Relaxed point defects in W2SeS3 (P63/mmc)

Each is one defect in a periodic cell, named by the atoms that it adds and removes. Nearby atoms may have rearranged, and its site needn't be the most stable one. Unless it was free, the lattice is the bulk crystal's, which may come from another functional.

One interstitial H atom (HS36Se12W24, charge -1), loosely relaxed in r2SCAN+rVV10:
73
Lattice="9.6013 5.5433 0 0 11.0866 0 0 0 12.6983" pbc="T T T"
Se 6.391 3.732 1.494
Se 3.192 9.291 1.476
Se 9.595 9.273 1.496
S 1.588 0.964 1.628
S 3.192 3.734 1.634
S 1.591 6.506 1.63
S 4.79 6.505 1.63
S 7.991 6.506 1.633
S 6.395 9.273 1.631
S 4.79 12.049 1.629
S 7.992 12.047 1.632
S 9.591 14.817 1.63
W 3.189 1.883 3.182
W 1.615 4.67 3.188
W 4.767 4.67 3.187
W 8.016 4.672 3.186
W 3.191 7.406 3.186
W 6.388 7.427 3.186
W 9.591 7.399 3.194
W 1.571 10.216 3.179
W 4.812 10.215 3.178
W 7.969 10.213 3.187
W 6.392 12.944 3.191
W 9.593 12.972 3.185
S 1.594 0.957 4.741
S 3.192 3.729 4.741
S 1.592 6.506 4.74
S 4.79 6.504 4.74
S 7.988 6.505 4.744
S 6.39 9.275 4.739
S 4.789 12.045 4.74
S 7.994 12.047 4.741
S 9.595 14.819 4.738
Se 6.394 3.732 4.88
Se 3.192 9.279 4.876
Se 9.592 9.276 4.881
Se 0.003 7.404 7.844
Se 6.418 7.401 7.841
Se 3.21 12.922 7.846
S 0.019 1.853 7.991
S 1.603 4.636 7.963
S 4.822 4.636 7.96
S 3.211 7.406 7.981
S 1.618 10.178 7.99
S 4.806 10.18 7.993
S 8.014 10.171 7.979
S 6.401 12.94 7.992
S 8.013 15.712 7.983
W 0.018 3.709 9.532
W 3.214 3.73 9.478
W 6.402 3.707 9.531
W 1.634 6.461 9.528
W 4.792 6.46 9.528
W 8.036 6.458 9.538
W 3.214 9.247 9.547
W 0.015 9.273 9.534
W 6.415 9.272 9.529
W 7.985 12 9.536
W 1.607 11.999 9.568
W 4.814 12.001 9.569
S 0.003 1.863 11.091
S 1.635 4.609 11.073
S 4.79 4.61 11.077
S 8.007 4.623 11.088
S 3.211 7.388 11.086
S 1.621 10.165 11.109
S 4.813 10.16 11.104
S 8.016 10.166 11.088
S 6.415 12.949 11.092
Se 0.012 7.392 11.226
Se 6.408 7.395 11.226
Se 3.208 12.837 11.343
H 3.185 11.429 12.371

One interstitial H atom (HS84Se28W56, charge +1), relaxed in r2SCAN+rVV10:
169
Lattice="-6.4009 0 12.6983 -9.6013 -5.5433 -12.6983 -3.2004 -16.63 0" pbc="T T T"
Se -12.802 -18.478 -11.211
S -11.203 -15.706 -11.075
S -11.201 -10.162 -11.075
S -9.602 -7.393 -11.075
W -12.802 -20.353 -9.522
W -11.178 -17.54 -9.522
W -12.802 -14.781 -9.522
W -9.602 -14.809 -9.522
W -11.225 -11.996 -9.522
W -9.601 -9.239 -9.522
W -11.177 -6.453 -9.522
W -8.025 -6.454 -9.522
S -14.403 -21.249 -7.968
S -9.601 -18.479 -7.969
S -11.203 -15.705 -7.969
S -12.802 -12.935 -7.969
S -11.201 -10.162 -7.969
S -8.002 -10.162 -7.968
S -9.602 -7.393 -7.968
S -8.001 -4.62 -7.969
Se -12.803 -18.478 -7.834
Se -9.601 -12.934 -7.833
Se -16.004 -20.335 -4.861
Se -12.796 -14.755 -4.872
Se -6.397 -14.788 -4.858
Se -9.595 -9.236 -4.86
Se -6.387 -3.706 -4.861
S -12.795 -20.33 -4.725
S -14.425 -17.574 -4.735
S -11.167 -17.573 -4.734
S -7.984 -17.561 -4.723
S -9.59 -14.781 -4.726
S -14.398 -12.006 -4.721
S -11.193 -12.004 -4.721
S -8 -12.013 -4.72
S -12.795 -9.235 -4.721
S -6.396 -9.241 -4.72
S -11.197 -6.466 -4.721
S -7.992 -6.468 -4.72
S -4.791 -6.475 -4.722
W -16.016 -18.463 -3.166
W -12.796 -18.502 -3.165
W -9.576 -18.463 -3.166
H -12.792 -16.61 -3.163
W -14.442 -15.713 -3.165
W -11.15 -15.712 -3.165
W -8.022 -15.729 -3.166
W -12.796 -12.895 -3.166
W -9.6 -12.938 -3.166
W -6.401 -12.913 -3.167
W -14.373 -10.173 -3.167
W -11.219 -10.172 -3.167
W -7.975 -10.177 -3.167
W -4.822 -10.183 -3.167
W -12.797 -7.39 -3.167
W -9.595 -7.362 -3.167
W -6.393 -7.394 -3.167
W -11.174 -4.631 -3.167
W -8.016 -4.632 -3.167
W -4.766 -4.641 -3.167
W -3.189 -1.855 -3.167
S -14.426 -17.575 -1.596
S -11.166 -17.574 -1.596
S -7.984 -17.561 -1.61
S -16.004 -14.783 -1.607
S -9.589 -14.781 -1.606
S -14.399 -12.005 -1.612
S -11.193 -12.003 -1.611
S -8 -12.012 -1.614
S -4.801 -12.017 -1.612
S -12.796 -9.235 -1.612
S -6.396 -9.241 -1.614
S -14.397 -6.471 -1.612
S -11.197 -6.467 -1.614
S -7.992 -6.468 -1.614
S -4.791 -6.475 -1.613
S -9.595 -3.702 -1.607
S -3.189 -3.701 -1.613
S -1.593 -0.929 -1.612
Se -16.005 -20.335 -1.473
Se -12.796 -14.754 -1.457
Se -6.397 -14.788 -1.475
Se -9.595 -9.235 -1.474
Se -3.197 -9.245 -1.476
Se -6.386 -3.706 -1.473
Se -12.802 -18.478 1.488
Se -16.002 -12.934 1.487
Se -9.601 -12.934 1.487
Se -12.802 -7.392 1.487
Se -6.401 -7.391 1.487
Se -3.2 -1.849 1.487
S -17.602 -21.25 1.623
S -16.003 -18.479 1.624
S -9.601 -18.479 1.623
S -14.401 -15.705 1.623
S -11.202 -15.705 1.623
S -8 -15.706 1.623
S -4.802 -15.706 1.623
S -12.802 -12.934 1.623
S -6.402 -12.936 1.623
S -14.403 -10.162 1.623
S -11.201 -10.162 1.623
S -8.003 -10.162 1.622
S -4.8 -10.162 1.623
S -9.602 -7.392 1.623
S -3.201 -7.392 1.623
S -11.203 -4.62 1.623
S -8.001 -4.62 1.623
S -4.802 -4.619 1.623
W -16.002 -20.326 3.176
W -14.426 -17.54 3.176
W -11.177 -17.539 3.176
W -8.024 -17.54 3.177
W -12.801 -14.781 3.176
W -9.601 -14.809 3.177
W -6.4 -14.782 3.176
W -14.378 -11.996 3.176
W -11.225 -11.996 3.176
W -7.977 -11.996 3.176
W -4.825 -11.996 3.176
W -12.802 -9.266 3.176
W -6.402 -9.266 3.176
W -9.601 -9.238 3.176
W -11.178 -6.453 3.176
W -8.025 -6.454 3.176
W -4.777 -6.453 3.176
W -9.602 -3.723 3.176
W -6.401 -3.695 3.176
W -3.201 -3.723 3.177
S -14.401 -15.705 4.729
S -11.203 -15.705 4.73
S -8 -15.706 4.73
S -12.802 -12.935 4.729
S -6.402 -12.936 4.729
S -11.201 -10.162 4.73
S -8.003 -10.162 4.729
S -4.8 -10.162 4.729
S -9.602 -7.392 4.73
S -11.203 -4.619 4.73
S -8.001 -4.619 4.73
S -4.802 -4.619 4.73
S -6.401 -1.849 4.729
Se -12.802 -18.478 4.866
Se -9.601 -12.934 4.866
Se -12.802 -7.391 4.866
Se -6.402 -7.391 4.865
Se -3.2 -1.848 4.866
Se -9.597 -9.246 7.84
Se -6.394 -3.697 7.838
S -11.194 -17.56 7.976
S -9.601 -14.788 7.976
S -11.202 -12.017 7.976
S -8.008 -12.019 7.976
S -6.401 -9.241 7.973
S -7.991 -6.473 7.978
S -9.59 -3.701 7.977
S -4.796 -0.928 7.976
W -11.175 -15.726 9.531
W -8.024 -15.726 9.531
W -9.605 -12.941 9.531
W -7.972 -10.186 9.532
W -9.592 -7.371 9.531
W -6.391 -7.397 9.532
W -8.015 -4.638 9.531
W -6.395 -1.825 9.531
S -9.601 -14.788 11.086
S -8.009 -12.019 11.087
S -7.991 -6.472 11.085
Se -6.395 -3.697 11.224

One interstitial H atom (HS84Se28W56, atomic moments summing to 0.9 μB), loosely relaxed in r2SCAN+rVV10:
169
Lattice="-6.4009 0 12.6983 -9.6013 -5.5433 -12.6983 -3.2004 -16.63 0" pbc="T T T"
Se -12.802 -18.477 -11.212
S -11.203 -15.706 -11.077
S -11.2 -10.163 -11.076
S -9.601 -7.393 -11.076
W -12.802 -20.353 -9.522
W -11.176 -17.539 -9.522
W -12.802 -14.781 -9.523
W -9.602 -14.809 -9.522
W -11.225 -11.997 -9.523
W -9.601 -9.239 -9.522
W -11.177 -6.453 -9.522
W -8.024 -6.454 -9.522
S -14.403 -21.249 -7.968
S -9.601 -18.479 -7.968
S -11.203 -15.705 -7.968
S -12.802 -12.935 -7.968
S -11.201 -10.163 -7.969
S -8.002 -10.163 -7.968
S -9.601 -7.392 -7.969
S -8.001 -4.619 -7.969
Se -12.802 -18.477 -7.833
Se -9.602 -12.934 -7.831
Se -16 -20.334 -4.862
Se -12.793 -14.787 -4.86
Se -6.383 -14.785 -4.86
Se -9.595 -9.242 -4.861
Se -6.386 -3.704 -4.862
S -9.563 -14.773 -4.751
S -12.794 -20.322 -4.724
S -14.424 -17.58 -4.739
S -11.158 -17.58 -4.738
S -7.976 -17.557 -4.726
S -14.395 -12.022 -4.721
S -11.19 -12.021 -4.721
S -7.991 -12.012 -4.721
S -12.793 -9.247 -4.721
S -6.397 -9.237 -4.724
S -11.195 -6.47 -4.722
S -7.994 -6.468 -4.723
S -4.796 -6.471 -4.725
W -16.017 -18.461 -3.169
W -12.788 -18.487 -3.169
W -9.565 -18.462 -3.169
H -12.798 -16.554 -3.168
W -14.515 -15.711 -3.169
W -11.073 -15.718 -3.169
W -8.007 -15.717 -3.169
W -12.793 -12.91 -3.169
W -9.586 -12.946 -3.169
W -6.39 -12.909 -3.169
W -14.374 -10.185 -3.169
W -11.215 -10.185 -3.169
W -7.972 -10.176 -3.169
W -4.826 -10.179 -3.169
W -12.794 -7.399 -3.169
W -9.594 -7.366 -3.169
W -6.395 -7.392 -3.169
W -11.169 -4.634 -3.169
W -8.019 -4.633 -3.169
W -4.765 -4.64 -3.169
W -3.183 -1.851 -3.169
S -14.425 -17.579 -1.6
S -11.158 -17.58 -1.599
S -7.976 -17.557 -1.612
S -16.026 -14.771 -1.584
S -9.562 -14.773 -1.586
S -14.396 -12.021 -1.618
S -11.19 -12.02 -1.616
S -7.991 -12.011 -1.617
S -4.794 -12.012 -1.614
S -12.793 -9.246 -1.617
S -6.397 -9.237 -1.615
S -14.391 -6.476 -1.614
S -11.195 -6.47 -1.616
S -7.994 -6.468 -1.615
S -4.795 -6.471 -1.614
S -9.594 -3.693 -1.614
S -3.19 -3.698 -1.615
S -1.585 -0.929 -1.615
Se -16.001 -20.334 -1.477
Se -12.794 -14.786 -1.478
Se -6.383 -14.785 -1.479
Se -9.595 -9.241 -1.477
Se -3.202 -9.241 -1.479
Se -6.386 -3.704 -1.476
Se -12.802 -18.477 1.487
Se -16.002 -12.935 1.484
Se -9.602 -12.934 1.485
Se -12.802 -7.391 1.485
Se -6.401 -7.391 1.484
Se -3.2 -1.848 1.486
S -17.602 -21.249 1.622
S -16.003 -18.479 1.622
S -9.601 -18.479 1.622
S -14.402 -15.706 1.622
S -11.203 -15.705 1.621
S -8 -15.706 1.622
S -4.802 -15.706 1.622
S -12.802 -12.936 1.621
S -6.402 -12.936 1.622
S -14.403 -10.163 1.622
S -11.201 -10.163 1.622
S -8.002 -10.162 1.622
S -4.8 -10.162 1.622
S -9.601 -7.392 1.622
S -3.2 -7.392 1.622
S -11.203 -4.619 1.622
S -8 -4.619 1.622
S -4.802 -4.619 1.621
W -16.002 -20.325 3.176
W -14.427 -17.54 3.176
W -11.176 -17.539 3.176
W -8.025 -17.541 3.176
W -12.802 -14.781 3.176
W -9.602 -14.809 3.175
W -6.401 -14.782 3.176
W -14.378 -11.997 3.176
W -11.225 -11.997 3.176
W -7.977 -11.996 3.176
W -4.826 -11.996 3.175
W -12.802 -9.266 3.176
W -6.401 -9.266 3.176
W -9.601 -9.238 3.175
W -11.177 -6.453 3.176
W -8.024 -6.454 3.175
W -4.777 -6.454 3.175
W -9.601 -3.723 3.176
W -6.4 -3.695 3.176
W -3.2 -3.723 3.176
S -14.402 -15.705 4.73
S -11.203 -15.705 4.73
S -8.001 -15.706 4.729
S -12.802 -12.935 4.729
S -6.402 -12.936 4.729
S -11.2 -10.162 4.729
S -8.003 -10.162 4.729
S -4.8 -10.162 4.729
S -9.601 -7.392 4.729
S -11.203 -4.619 4.73
S -8 -4.619 4.729
S -4.802 -4.62 4.73
S -6.401 -1.849 4.73
Se -12.802 -18.477 4.866
Se -9.601 -12.935 4.866
Se -12.802 -7.391 4.867
Se -6.401 -7.391 4.867
Se -3.2 -1.848 4.867
Se -9.602 -9.241 7.838
Se -6.392 -3.703 7.836
S -6.424 -9.227 7.944
S -11.187 -17.559 7.975
S -9.591 -14.784 7.974
S -11.195 -12.012 7.973
S -8.006 -12.013 7.973
S -7.996 -6.47 7.976
S -9.592 -3.698 7.975
S -4.79 -0.933 7.974
W -11.161 -15.726 9.529
W -8.019 -15.73 9.529
W -9.6 -12.938 9.529
W -7.977 -10.173 9.529
W -9.599 -7.366 9.529
W -6.401 -7.403 9.529
W -8.017 -4.635 9.529
W -6.388 -1.829 9.529
S -9.591 -14.784 11.084
S -8.006 -12.013 11.085
S -7.997 -6.47 11.082
Se -6.392 -3.703 11.221
